Relaxed point defects in Ca3Au2Bi2 (Immm)

Each is one defect in a periodic cell, named by the atoms that it adds and removes. Nearby atoms may have rearranged, and its site needn't be the most stable one. Unless it was free, the lattice is the bulk crystal's, which may come from another functional.

One Bi vacancy (Au14Bi13Ca21), relaxed in r2SCAN+rVV10:
48
Lattice="4.3792 -9.2183 0 2.1896 -6.9137 -9.7485 17.5168 -9.2183 -19.4969" pbc="T T T"
Bi 19.755 -18.417 -26.513
Ca 22.005 -20.755 -26.053
Ca 17.62 -16.104 -25.835
Ca 19.754 -18.446 -23.135
Ca 15.321 -13.847 -23.017
Bi 21.916 -20.796 -22.814
Bi 17.482 -20.736 -22.495
Bi 17.621 -16.124 -22.518
Au 17.605 -13.692 -20.925
Au 17.546 -18.423 -20.837
Au 13.166 -13.805 -20.797
Ca 19.603 -16.274 -19.541
Ca 15.318 -16.149 -19.477
Ca 15.202 -11.55 -19.523
Ca 10.921 -11.499 -19.443
Au 17.5 -13.934 -18.323
Au 17.483 -18.502 -18.215
Au 13.159 -13.82 -18.178
Bi 17.56 -16.148 -16.572
Bi 13.182 -16.118 -16.453
Bi 13.181 -11.523 -16.467
Ca 10.932 -13.847 -16.021
Ca 15.386 -13.816 -16.039
Ca 10.979 -9.218 -15.973
Ca 13.053 -16.109 -13.178
Ca 13.108 -11.505 -13.2
Ca 8.527 -11.543 -13.056
Bi 10.768 -13.771 -12.745
Bi 10.9 -9.221 -12.698
Bi 6.515 -9.203 -12.551
Au 10.867 -11.505 -11
Au 6.449 -6.805 -11.026
Au 6.376 -11.868 -10.745
Ca 4.324 -9.136 -9.838
Ca 8.865 -13.85 -9.656
Ca 8.952 -9.088 -9.717
Au 2.255 -6.773 -8.619
Au 10.922 -11.532 -8.379
Au 6.575 -6.749 -8.409
Bi 6.616 -9.301 -7.117
Bi 6.666 -13.785 -6.865
Bi 6.578 -4.567 -6.607
Ca 8.732 -11.478 -6.204
Ca 4.409 -6.951 -6.181
Ca 6.504 -9.219 -3.669
Ca 2.383 -4.701 -3.504
Au 4.375 -7.03 -2.97
Au 4.335 -9.467 -1.449
